Relaxed surfaces of CoNi3Te8 (Pmma)

Miller indices refer to the conventional cell with roughly a = 7.5 Å, b = 7.5 Å, c = 10.6 Å. A slab's termination, or an adsorbate's site, needn't be the most stable one. Unless it was free, the lattice is the bulk crystal's, which may come from another functional.

A (011) slab with Cl added as an adsorbate (1 Cl, 4 Co, 12 Ni and 32 Te atoms), relaxed in r2SCAN with the first 33 atoms held:
49
Lattice="7.4752 0 0 0 13.0405 0 0 0 26.5868" pbc="T T F"
Te 1.869 1.791 7.35
Te 0.091 4.355 7.478
Te 3.647 4.355 7.478
Te 5.606 7.527 7.563
Te 1.869 7.734 7.588
Te 0.168 11.068 7.551
Te 3.569 11.068 7.551
Te 5.606 1.271 7.687
Ni 5.606 9.902 7.81
Ni 1.869 5.528 8.923
Ni 0.007 2.352 9.038
Ni 3.73 2.352 9.038
Co 0.022 8.785 8.964
Co 3.715 8.785 8.964
Ni 5.606 12.13 8.998
Te 5.606 9.897 10.321
Te 3.827 0.231 10.436
Te 7.385 0.231 10.436
Te 1.869 3.424 10.444
Te 0.163 6.737 10.391
Te 3.574 6.737 10.391
Te 1.869 9.655 10.45
Te 5.606 3.217 10.534
Ni 5.606 1.173 12.038
Ni 1.869 7.657 12.049
Te 5.606 5.406 13.643
Te 1.869 5.612 13.553
Te 5.606 12.215 13.637
Te 3.901 2.093 13.696
Te 7.312 2.093 13.696
Te 0.09 8.599 13.651
Te 3.648 8.599 13.651
Te 1.869 11.974 13.765
Ni 3.736 6.497 15.03
Co 3.728 0.046 15.144
Ni 7.468 6.452 15.069
Ni 1.944 9.743 15.055
Co 7.411 0.047 15.163
Ni 5.617 3.312 15.15
Ni 1.797 11.934 16.253
Te 1.864 7.575 16.39
Te 5.565 1.142 16.496
Te 0.058 4.358 16.537
Te 3.826 10.786 16.55
Te 7.203 10.85 16.541
Te 1.848 1.267 16.566
Te 3.965 4.57 16.667
Te 5.599 7.022 16.744
Cl 6.593 11.495 18.841

A (011) slab with Cl added as an adsorbate (1 Cl, 4 Co, 12 Ni and 32 Te atoms), relaxed in r2SCAN with the first 33 atoms held:
49
Lattice="7.4752 0 0 0 13.0405 0 0 0 26.5868" pbc="T T F"
Te 1.869 1.791 7.35
Te 0.091 4.355 7.478
Te 3.647 4.355 7.478
Te 5.606 7.527 7.563
Te 1.869 7.734 7.588
Te 0.168 11.068 7.551
Te 3.569 11.068 7.551
Te 5.606 1.271 7.687
Ni 5.606 9.902 7.81
Ni 1.869 5.528 8.923
Ni 0.007 2.352 9.038
Ni 3.73 2.352 9.038
Co 0.022 8.785 8.964
Co 3.715 8.785 8.964
Ni 5.606 12.13 8.998
Te 5.606 9.897 10.321
Te 3.827 0.231 10.436
Te 7.385 0.231 10.436
Te 1.869 3.424 10.444
Te 0.163 6.737 10.391
Te 3.574 6.737 10.391
Te 1.869 9.655 10.45
Te 5.606 3.217 10.534
Ni 5.606 1.173 12.038
Ni 1.869 7.657 12.049
Te 5.606 5.406 13.643
Te 1.869 5.612 13.553
Te 5.606 12.215 13.637
Te 3.901 2.093 13.696
Te 7.312 2.093 13.696
Te 0.09 8.599 13.651
Te 3.648 8.599 13.651
Te 1.869 11.974 13.765
Ni 7.465 6.463 14.974
Co 3.742 0.047 15.12
Co 7.454 0.047 15.132
Ni 3.741 6.48 15.069
Ni 1.875 9.745 15.095
Ni 5.6 3.293 15.158
Ni 1.866 11.97 16.274
Te 1.808 7.553 16.384
Te 5.599 1.088 16.501
Te 1.882 1.302 16.501
Te 7.406 4.497 16.548
Te 3.918 10.85 16.498
Te 3.83 4.474 16.613
Te 7.319 10.8 16.559
Te 5.602 6.895 16.927
Cl 3.871 8.246 18.582

A (011) slab (4 Co, 12 Ni and 32 Te atoms), relaxed in r2SCAN with the first 33 atoms held:
48
Lattice="7.4752 0 0 0 13.0405 0 0 0 26.5868" pbc="T T F"
Te 1.869 1.791 7.35
Te 0.091 4.355 7.478
Te 3.647 4.355 7.478
Te 5.606 7.527 7.563
Te 1.869 7.734 7.588
Te 0.168 11.068 7.551
Te 3.569 11.068 7.551
Te 5.606 1.271 7.687
Ni 5.606 9.902 7.81
Ni 1.869 5.528 8.923
Ni 0.007 2.352 9.038
Ni 3.73 2.352 9.038
Co 0.022 8.785 8.964
Co 3.715 8.785 8.964
Ni 5.606 12.13 8.998
Te 5.606 9.897 10.321
Te 3.827 0.231 10.436
Te 7.385 0.231 10.436
Te 1.869 3.424 10.444
Te 0.163 6.737 10.391
Te 3.574 6.737 10.391
Te 1.869 9.655 10.45
Te 5.606 3.217 10.534
Ni 5.606 1.173 12.038
Ni 1.869 7.657 12.049
Te 5.606 5.406 13.643
Te 1.869 5.612 13.553
Te 5.606 12.215 13.637
Te 3.901 2.093 13.696
Te 7.312 2.093 13.696
Te 0.09 8.599 13.651
Te 3.648 8.599 13.651
Te 1.869 11.974 13.765
Ni 3.74 6.492 15.031
Co 3.752 0.05 15.128
Co 7.452 0.046 15.13
Ni 7.468 6.457 15.067
Ni 1.868 9.738 15.097
Ni 5.624 3.301 15.161
Ni 1.872 11.963 16.28
Te 1.871 7.555 16.4
Te 5.598 1.098 16.503
Te 1.851 1.293 16.535
Te 0.062 4.355 16.525
Te 3.911 10.81 16.547
Te 7.315 10.8 16.555
Te 3.985 4.571 16.677
Te 5.594 7.059 16.726

A (011) slab (4 Co, 12 Ni and 32 Te atoms), relaxed in HSE06+D4 with the first 33 atoms held:
48
Lattice="7.4752 0 0 0 13.0405 0 0 0 26.5868" pbc="T T F"
Te 1.869 1.791 7.35
Te 0.091 4.355 7.478
Te 3.647 4.355 7.478
Te 5.606 7.527 7.563
Te 1.869 7.734 7.588
Te 0.168 11.068 7.551
Te 3.569 11.068 7.551
Te 5.606 1.271 7.687
Ni 5.606 9.902 7.81
Ni 1.869 5.528 8.923
Ni 0.007 2.352 9.038
Ni 3.73 2.352 9.038
Co 0.022 8.785 8.964
Co 3.715 8.785 8.964
Ni 5.606 12.13 8.998
Te 5.606 9.897 10.321
Te 3.827 0.231 10.436
Te 7.385 0.231 10.436
Te 1.869 3.424 10.444
Te 0.163 6.737 10.391
Te 3.574 6.737 10.391
Te 1.869 9.655 10.45
Te 5.606 3.217 10.534
Ni 5.606 1.173 12.038
Ni 1.869 7.657 12.049
Te 5.606 5.406 13.643
Te 1.869 5.612 13.553
Te 5.606 12.215 13.637
Te 3.901 2.093 13.696
Te 7.312 2.093 13.696
Te 0.09 8.599 13.651
Te 3.648 8.599 13.651
Te 1.869 11.974 13.765
Ni 3.74 6.468 15.01
Ni 7.473 6.468 15.01
Ni 1.869 9.735 15.032
Co 3.767 0.043 15.08
Co 7.446 0.043 15.08
Ni 5.606 3.29 15.114
Te 1.869 7.55 16.328
Ni 1.869 11.954 16.297
Te 5.606 1.099 16.442
Te 3.909 10.786 16.398
Te 7.304 10.786 16.398
Te 1.869 1.294 16.463
Te 3.8 4.437 16.512
Te 7.413 4.437 16.512
Te 5.606 6.914 16.691

A (011) slab with Cl added as an adsorbate (1 Cl, 4 Co, 12 Ni and 32 Te atoms), relaxed in HSE06+D4 with the first 33 atoms held:
49
Lattice="7.4752 0 0 0 13.0405 0 0 0 26.5868" pbc="T T F"
Te 1.869 1.791 7.35
Te 0.091 4.355 7.478
Te 3.647 4.355 7.478
Te 5.606 7.527 7.563
Te 1.869 7.734 7.588
Te 0.168 11.068 7.551
Te 3.569 11.068 7.551
Te 5.606 1.271 7.687
Ni 5.606 9.902 7.81
Ni 1.869 5.528 8.923
Ni 0.007 2.352 9.038
Ni 3.73 2.352 9.038
Co 0.022 8.785 8.964
Co 3.715 8.785 8.964
Ni 5.606 12.13 8.998
Te 5.606 9.897 10.321
Te 3.827 0.231 10.436
Te 7.385 0.231 10.436
Te 1.869 3.424 10.444
Te 0.163 6.737 10.391
Te 3.574 6.737 10.391
Te 1.869 9.655 10.45
Te 5.606 3.217 10.534
Ni 5.606 1.173 12.038
Ni 1.869 7.657 12.049
Te 5.606 5.406 13.643
Te 1.869 5.612 13.553
Te 5.606 12.215 13.637
Te 3.901 2.093 13.696
Te 7.312 2.093 13.696
Te 0.09 8.599 13.651
Te 3.648 8.599 13.651
Te 1.869 11.974 13.765
Ni 0.001 6.43 15.031
Ni 3.727 6.498 14.984
Ni 1.929 9.74 15.036
Co 3.744 0.043 15.078
Co 7.422 0.057 15.128
Ni 5.63 3.292 15.101
Te 0.204 4.215 16.316
Te 1.857 7.563 16.315
Te 7.164 10.804 16.291
Ni 1.757 11.923 16.287
Te 5.557 1.132 16.455
Te 1.853 1.255 16.49
Te 3.798 10.809 16.49
Te 4.076 4.615 16.639
Te 5.588 7.017 16.664
Cl 6.75 11.196 18.646
